Relaxed structures from a DFT study of Ti on W's site at the 1/2⟨111⟩ edge dislocation in W (Im-3m)

They can include metastable forms and reference structures, such as a clean host or a free molecule. Learned potentials proposed many of the starting structures, and made any amorphous part.

The defect in the dipole's cell (TiW608), relaxed in PBEsol with the first 431 atoms held:
609
Lattice="39.8148 0 0 0.4843 31.2347 -2.5757 0 0 7.7272" pbc="T T T"
W 19.298 15.622 -1.289
W 0.711 15.689 -1.291
W 3.355 15.82 -1.294
W 16.659 15.759 -1.286
W 6.01 15.929 -1.294
W 14.012 15.882 -1.284
W 8.679 15.984 -1.291
W 11.351 15.967 -1.287
W 0.592 20.234 -1.29
W 3.272 20.339 -1.292
W 16.762 20.297 -1.286
W 5.967 20.417 -1.292
W 11.377 20.444 -1.288
W 14.076 20.389 -1.286
W 8.672 20.455 -1.29
W 3.152 24.807 -1.289
W 16.925 24.777 -1.291
W 5.909 24.88 -1.291
W 8.663 24.918 -1.29
W 11.415 24.911 -1.289
W 14.168 24.861 -1.289
W 40.011 29.091 -1.287
W 3.028 29.21 -1.289
W 17.08 29.177 -1.29
W 5.849 29.31 -1.29
W 14.257 29.289 -1.29
W 8.653 29.368 -1.291
W 11.45 29.361 -1.29
W 5.374 9.097 -0.057
W 7.901 9.272 -0.063
W 0.574 0.068 -0.001
W 17.627 0.074 -0.002
W 3.426 0.197 -0.001
W 14.772 0.211 -0.003
W 6.273 0.311 -0.003
W 11.928 0.324 0
W 9.102 0.365 -0.002
W 26.237 4.12 -0.001
W 29.012 4.095 0
W 31.789 4.123 0.001
W 23.455 4.192 0
W 34.573 4.195 0
W 20.657 4.295 0.002
W 37.372 4.295 -0.003
W 0.37 4.408 -0.006
W 17.84 4.415 0.005
W 3.21 4.536 -0.01
W 14.991 4.553 0.006
W 6.105 4.687 -0.01
W 12.079 4.715 -0.001
W 9.093 4.819 0
W 23.569 8.638 -0.002
W 26.292 8.576 -0.002
W 29.019 8.553 -0.001
W 31.748 8.574 0.001
W 34.474 8.634 0.002
W 20.855 8.729 0.001
W 37.193 8.722 -0.002
W 18.154 8.838 0.008
W 39.901 8.827 -0.008
W 2.76 8.949 -0.023
W 15.489 8.968 0.026
W 10.375 9.293 0.041
W 29.024 13.022 -0.001
W 31.713 13.048 0.002
W 23.664 13.137 -0.005
W 26.338 13.055 -0.004
W 34.39 13.124 0.003
W 37.052 13.234 0.002
W 21.007 13.252 -0.003
W 18.364 13.384 -0.001
W 39.701 13.363 0
W 2.523 13.502 -0.004
W 15.731 13.528 0.002
W 5.157 13.643 -0.005
W 7.801 13.742 -0.004
W 13.098 13.666 0.002
W 10.452 13.753 0
W 18.472 17.949 0.001
W 39.592 17.923 -0.003
W 2.43 18.047 -0.005
W 5.097 18.148 -0.005
W 15.82 18.071 0.002
W 7.779 18.21 -0.003
W 10.468 18.217 0
W 13.151 18.166 0.002
W 18.644 22.481 -0.005
W 2.308 22.552 -0.002
W 5.031 22.632 -0.004
W 15.933 22.578 -0.001
W 7.758 22.681 -0.003
W 10.486 22.687 -0.001
W 13.212 22.651 0
W 18.875 26.91 -0.005
W 2.158 26.983 0
W 16.072 27.02 -0.002
W 4.952 27.076 -0.002
W 7.733 27.134 -0.003
W 10.508 27.145 -0.002
W 13.285 27.104 -0.001
W 38.972 31.217 -0.001
W 12.895 9.13 0.063
W 7.845 6.914 1.249
W 22.458 2.027 1.288
W 36.509 2.071 1.286
W 19.623 2.152 1.289
W 39.346 2.193 1.285
W 2.385 2.325 1.284
W 16.77 2.29 1.288
W 13.895 2.44 1.286
W 5.261 2.468 1.286
W 8.141 2.579 1.282
W 11.014 2.568 1.288
W 28.098 6.325 1.287
W 30.85 6.332 1.288
W 22.591 6.436 1.289
W 25.346 6.362 1.287
W 33.605 6.383 1.288
W 19.829 6.534 1.292
W 36.365 6.465 1.286
W 17.058 6.646 1.3
W 39.13 6.564 1.281
W 2.091 6.674 1.271
W 4.908 6.789 1.259
W 14.248 6.765 1.31
W 11.331 6.902 1.325
W 25.418 10.831 1.284
W 28.12 10.79 1.286
W 30.826 10.796 1.288
W 33.528 10.847 1.29
W 22.728 10.913 1.284
W 36.219 10.936 1.29
W 20.054 11.022 1.287
W 38.894 11.047 1.287
W 17.401 11.149 1.293
W 1.731 11.175 1.279
W 4.355 11.326 1.27
W 14.775 11.3 1.302
W 6.958 11.479 1.267
W 9.565 11.543 1.288
W 12.173 11.461 1.306
W 22.818 15.442 1.283
W 36.124 15.464 1.291
W 20.178 15.576 1.285
W 38.766 15.598 1.287
W 1.592 15.734 1.284
W 17.539 15.714 1.289
W 14.896 15.844 1.292
W 4.239 15.86 1.281
W 12.24 15.945 1.29
W 6.899 15.955 1.283
W 9.57 15.986 1.287
W 1.483 20.271 1.284
W 17.653 20.261 1.288
W 4.169 20.369 1.283
W 6.868 20.435 1.285
W 12.278 20.431 1.289
W 14.973 20.361 1.29
W 9.574 20.457 1.287
W 1.309 24.746 1.289
W 17.845 24.745 1.283
W 4.072 24.835 1.286
W 15.086 24.836 1.286
W 6.828 24.898 1.285
W 9.58 24.921 1.286
W 12.332 24.899 1.287
W 1.141 29.131 1.288
W 18.025 29.135 1.285
W 3.97 29.246 1.286
W 6.786 29.336 1.285
W 12.383 29.343 1.285
W 15.196 29.255 1.286
W 9.586 29.374 1.285
W 3.644 8.994 2.544
W 6.228 9.16 2.504
W 8.746 9.3 2.54
W 18.579 0.028 2.575
W 1.525 0.112 2.575
W 4.377 0.238 2.574
W 15.724 0.166 2.573
W 7.218 0.338 2.571
W 12.874 0.291 2.574
W 10.042 0.362 2.574
W 27.163 4.106 2.575
W 29.937 4.099 2.576
W 32.716 4.143 2.576
W 24.384 4.164 2.575
W 35.505 4.226 2.575
W 21.591 4.258 2.577
W 38.308 4.331 2.572
W 1.313 4.449 2.568
W 18.781 4.373 2.579
W 15.946 4.505 2.583
W 4.167 4.583 2.566
W 7.089 4.737 2.574
W 13.058 4.661 2.581
W 10.076 4.81 2.566
W 24.476 8.614 2.573
W 27.2 8.563 2.574
W 29.928 8.555 2.576
W 32.656 8.59 2.577
W 21.758 8.696 2.575
W 35.381 8.661 2.577
W 19.052 8.8 2.581
W 38.098 8.755 2.572
W 0.982 8.865 2.564
W 16.375 8.921 2.593
W 13.754 9.07 2.625
W 11.222 9.255 2.642
W 27.232 13.038 2.573
W 29.921 13.024 2.576
W 24.554 13.105 2.571
W 32.607 13.068 2.578
W 21.891 13.211 2.572
W 35.28 13.158 2.579
W 19.244 13.339 2.574
W 37.936 13.276 2.577
W 0.766 13.408 2.574
W 16.608 13.479 2.577
W 3.401 13.55 2.571
W 13.976 13.623 2.578
W 6.037 13.683 2.571
W 11.336 13.732 2.577
W 8.685 13.758 2.573
W 19.353 17.905 2.576
W 0.66 17.966 2.572
W 16.705 18.033 2.577
W 3.317 18.084 2.57
W 14.043 18.138 2.578
W 5.99 18.174 2.571
W 8.675 18.219 2.573
W 11.364 18.205 2.576
W 0.498 22.487 2.577
W 16.838 22.548 2.574
W 3.215 22.581 2.572
W 14.12 22.63 2.576
W 5.939 22.653 2.572
W 8.667 22.688 2.573
W 11.395 22.68 2.575
W 3.09 27.016 2.574
W 17.005 26.986 2.572
W 5.88 27.1 2.573
W 8.658 27.144 2.573
W 11.433 27.137 2.574
W 14.212 27.08 2.574
W 20.015 31.216 2.575
W 3.022 6.712 3.841
W 5.87 6.835 3.829
W 5.223 11.382 3.842
W 7.826 11.514 3.846
W 20.57 2.109 3.864
W 37.454 2.111 3.861
W 0.48 2.236 3.86
W 17.724 2.243 3.864
W 3.342 2.372 3.86
W 14.856 2.39 3.862
W 6.223 2.512 3.862
W 11.973 2.532 3.86
W 9.099 2.584 3.859
W 26.263 6.345 3.862
W 29.015 6.322 3.863
W 31.768 6.345 3.864
W 23.51 6.408 3.863
W 34.524 6.407 3.863
W 20.75 6.499 3.866
W 37.286 6.497 3.86
W 0.238 6.599 3.854
W 17.984 6.607 3.872
W 15.193 6.724 3.884
W 8.96 6.919 3.85
W 12.319 6.864 3.899
W 26.318 10.813 3.861
W 29.022 10.786 3.862
W 31.728 10.808 3.864
W 23.624 10.882 3.859
W 34.427 10.874 3.866
W 20.943 10.983 3.861
W 37.113 10.971 3.865
W 18.283 11.105 3.866
W 39.78 11.088 3.86
W 2.609 11.222 3.852
W 15.648 11.246 3.874
W 13.041 11.413 3.883
W 10.437 11.53 3.874
W 21.058 15.53 3.86
W 37.005 15.508 3.865
W 39.646 15.643 3.862
W 18.419 15.668 3.863
W 2.473 15.778 3.858
W 15.778 15.802 3.867
W 5.124 15.897 3.857
W 13.127 15.916 3.867
W 7.788 15.974 3.86
W 10.46 15.981 3.864
W 18.542 20.222 3.863
W 2.377 20.306 3.859
W 15.868 20.331 3.865
W 5.068 20.395 3.859
W 7.77 20.447 3.861
W 13.178 20.412 3.865
W 10.476 20.453 3.863
W 2.231 24.778 3.863
W 16.005 24.808 3.861
W 4.99 24.859 3.861
W 7.746 24.911 3.861
W 10.498 24.919 3.862
W 13.25 24.882 3.862
W 18.971 29.092 3.86
W 2.086 29.171 3.863
W 16.137 29.217 3.861
W 4.91 29.28 3.861
W 13.319 29.319 3.861
W 7.72 29.356 3.861
W 10.518 29.371 3.861
W 16.676 0.12 5.149
W 5.325 0.277 5.149
W 13.822 0.253 5.149
W 8.161 0.356 5.148
W 36.438 4.259 5.149
W 39.246 4.369 5.146
W 2.259 4.491 5.142
W 5.133 4.634 5.141
W 11.078 4.768 5.137
W 25.384 8.593 5.149
W 39.001 8.79 5.146
W 1.873 8.905 5.135
W 4.513 9.043 5.108
W 7.064 9.223 5.073
W 28.128 13.027 5.149
W 25.445 13.078 5.147
W 22.777 13.173 5.147
W 20.125 13.295 5.148
W 1.645 13.455 5.149
W 4.278 13.598 5.146
W 6.918 13.717 5.147
W 38.711 17.879 5.149
W 1.544 18.008 5.147
W 4.206 18.118 5.146
W 6.884 18.195 5.147
W 17.742 22.515 5.148
W 4.122 22.608 5.147
W 6.848 22.669 5.148
W 17.939 26.949 5.147
W 6.806 27.119 5.148
W 9.583 27.148 5.149
W 15.141 27.052 5.149
W 39.438 0.025 5.15
W 2.475 0.155 5.151
W 10.984 0.347 5.151
W 25.311 4.14 5.151
W 28.088 4.098 5.151
W 30.863 4.108 5.152
W 22.524 4.224 5.152
W 33.644 4.167 5.151
W 19.72 4.334 5.154
W 16.896 4.459 5.158
W 14.028 4.606 5.156
W 8.095 4.783 5.159
W 28.11 8.556 5.15
W 30.838 8.562 5.152
W 33.565 8.611 5.153
W 22.663 8.666 5.15
W 36.287 8.69 5.151
W 19.952 8.763 5.154
W 17.263 8.878 5.163
W 14.616 9.017 5.187
W 12.057 9.2 5.225
W 9.556 9.3 5.156
W 30.817 13.033 5.152
W 33.499 13.094 5.154
W 36.167 13.195 5.154
W 38.819 13.319 5.152
W 17.486 13.431 5.151
W 14.854 13.577 5.154
W 12.218 13.703 5.154
W 9.568 13.762 5.15
W 20.233 17.86 5.15
W 17.589 17.992 5.153
W 14.932 18.106 5.154
W 9.572 18.221 5.15
W 12.259 18.189 5.153
W 1.403 22.52 5.151
W 15.027 22.606 5.151
W 9.577 22.69 5.15
W 12.304 22.668 5.151
W 1.223 26.947 5.152
W 4.022 27.047 5.15
W 12.358 27.123 5.15
W 20.968 31.17 5.151
W 38.021 31.173 5.15
W 35.567 2.032 6.438
W 21.515 2.067 6.44
W 18.675 2.197 6.44
W 38.399 2.151 6.436
W 1.431 2.28 6.436
W 15.814 2.339 6.439
W 4.301 2.42 6.437
W 12.933 2.49 6.436
W 7.182 2.55 6.436
W 10.057 2.582 6.439
W 27.181 6.332 6.438
W 29.933 6.325 6.439
W 24.428 6.383 6.439
W 32.686 6.362 6.44
W 35.444 6.435 6.438
W 21.671 6.467 6.441
W 38.208 6.53 6.435
W 1.163 6.636 6.426
W 18.907 6.569 6.446
W 3.961 6.749 6.413
W 6.849 6.882 6.393
W 27.219 10.799 6.437
W 29.924 10.788 6.439
W 32.629 10.825 6.441
W 21.835 10.947 6.436
W 24.52 10.855 6.435
W 35.324 10.903 6.442
W 38.005 11.008 6.439
W 0.849 11.131 6.433
W 19.167 11.063 6.44
W 16.523 11.196 6.447
W 3.483 11.273 6.424
W 6.089 11.435 6.417
W 8.694 11.537 6.429
W 21.938 15.485 6.435
W 37.886 15.553 6.44
W 16.128 6.685 6.456
W 13.293 6.811 6.466
W 10.273 6.922 6.451
W 13.906 11.357 6.457
W 11.304 11.501 6.455
W 27.294 19.746 -1.306
W 29.905 19.703 -1.28
W 32.512 19.802 -1.268
W 24.695 19.895 -1.307
W 22.076 20.049 -1.298
W 35.118 19.966 -1.275
W 37.749 20.11 -1.284
W 19.431 20.181 -1.29
W 28.26 24.315 -1.333
W 25.285 24.44 -1.318
W 34.637 24.491 -1.266
W 22.461 24.558 -1.305
W 37.433 24.605 -1.276
W 0.388 24.712 -1.285
W 19.687 24.673 -1.297
W 28.529 28.66 -1.294
W 31.406 28.677 -1.28
W 25.654 28.761 -1.29
W 34.291 28.819 -1.285
W 22.774 28.909 -1.291
W 19.918 29.048 -1.291
W 37.163 28.962 -1.286
W 31.738 24.36 -1.242
W 26.559 22.065 -0.07
W 26.379 17.542 -0.004
W 29.029 17.48 -0.001
W 31.68 17.523 0.002
W 34.32 17.641 0.003
W 23.744 17.67 -0.005
W 21.112 17.814 -0.002
W 36.953 17.785 0.001
W 29.064 21.927 -0.017
W 23.988 22.23 -0.036
W 34.093 22.194 0.04
W 36.727 22.335 0.015
W 21.336 22.366 -0.013
W 39.412 22.451 0.004
W 27.496 26.479 0.005
W 30.491 26.463 -0.013
W 24.551 26.647 -0.011
W 33.46 26.602 0.01
W 36.336 26.75 0.009
W 21.695 26.787 -0.009
W 39.164 26.873 0.003
W 27.609 30.896 -0.002
W 30.433 30.881 0.002
W 24.769 30.995 0
W 33.266 30.96 0.001
W 21.917 31.125 0
W 36.118 31.086 -0.001
W 31.547 22.014 0.072
W 25.276 1.925 1.287
W 28.078 1.872 1.289
W 30.874 1.885 1.289
W 33.684 1.961 1.289
W 25.469 15.329 1.282
W 28.135 15.262 1.285
W 30.808 15.268 1.29
W 33.473 15.344 1.292
W 28.162 19.712 1.274
W 30.779 19.72 1.302
W 25.562 19.839 1.266
W 33.379 19.856 1.308
W 22.952 20 1.275
W 35.992 20.017 1.298
W 20.315 20.139 1.284
W 38.633 20.153 1.29
Ti 29.523 24.299 1.293
W 26.245 24.392 1.252
W 32.735 24.403 1.323
W 23.396 24.521 1.265
W 35.573 24.53 1.308
W 20.609 24.636 1.277
W 38.358 24.643 1.295
W 26.612 28.718 1.284
W 29.491 28.656 1.29
W 32.371 28.725 1.293
W 23.733 28.859 1.285
W 35.25 28.867 1.29
W 20.868 29.002 1.285
W 38.114 29.006 1.29
W 27.388 22.001 2.506
W 24.85 22.178 2.53
W 27.263 17.513 2.573
W 29.913 17.482 2.576
W 24.622 17.623 2.571
W 32.563 17.556 2.578
W 35.198 17.689 2.579
W 21.99 17.766 2.573
W 37.832 17.832 2.575
W 29.866 21.928 2.606
W 32.374 22.084 2.642
W 34.957 22.244 2.606
W 22.224 22.323 2.557
W 19.545 22.443 2.569
W 37.617 22.376 2.585
W 28.494 26.458 2.592
W 31.489 26.486 2.574
W 25.52 26.591 2.567
W 22.641 26.742 2.565
W 34.429 26.658 2.587
W 37.281 26.792 2.582
W 19.812 26.871 2.57
W 40.102 26.911 2.578
W 28.552 30.879 2.575
W 31.376 30.899 2.579
W 25.72 30.954 2.576
W 34.217 31.001 2.576
W 22.869 31.081 2.576
W 37.069 31.129 2.574
W 26.429 19.787 3.843
W 23.825 19.948 3.848
W 27.245 24.352 3.82
W 24.334 24.481 3.841
W 21.534 24.598 3.849
W 26.212 1.901 3.864
W 29.01 1.868 3.864
W 31.809 1.905 3.864
W 23.399 1.99 3.863
W 34.623 1.994 3.864
W 26.357 15.3 3.859
W 29.026 15.256 3.862
W 31.698 15.287 3.866
W 23.701 15.402 3.858
W 34.358 15.381 3.868
W 29.037 19.702 3.857
W 31.647 19.758 3.882
W 34.247 19.913 3.88
W 21.197 20.095 3.857
W 36.869 20.065 3.871
W 39.519 20.194 3.863
W 30.739 24.317 3.916
W 33.689 24.45 3.893
W 36.506 24.567 3.878
W 18.766 24.709 3.858
W 39.281 24.678 3.869
W 27.577 28.671 3.857
W 30.453 28.662 3.872
W 24.692 28.81 3.861
W 33.329 28.769 3.867
W 36.209 28.916 3.866
W 21.82 28.956 3.86
W 39.063 29.048 3.865
W 28.145 17.491 5.15
W 25.5 17.58 5.147
W 22.867 17.718 5.148
W 28.23 21.951 5.097
W 25.71 22.123 5.091
W 23.109 22.278 5.127
W 20.442 22.405 5.142
W 26.493 26.538 5.147
W 23.594 26.696 5.141
W 20.752 26.829 5.144
W 30.797 17.498 5.152
W 33.442 17.596 5.155
W 36.075 17.738 5.153
W 30.705 21.96 5.215
W 33.23 22.141 5.205
W 35.84 22.292 5.172
W 38.512 22.415 5.158
W 29.492 26.413 5.152
W 32.489 26.549 5.159
W 35.384 26.705 5.161
W 38.224 26.833 5.156
W 26.665 30.924 5.15
W 29.492 30.872 5.152
W 32.321 30.929 5.154
W 23.82 31.036 5.152
W 35.167 31.042 5.151
W 27.146 1.883 6.44
W 29.942 1.873 6.44
W 32.745 1.93 6.44
W 24.338 1.957 6.439
W 27.245 15.277 6.435
W 29.917 15.258 6.44
W 32.586 15.313 6.443
W 24.584 15.363 6.434
W 35.242 15.421 6.444
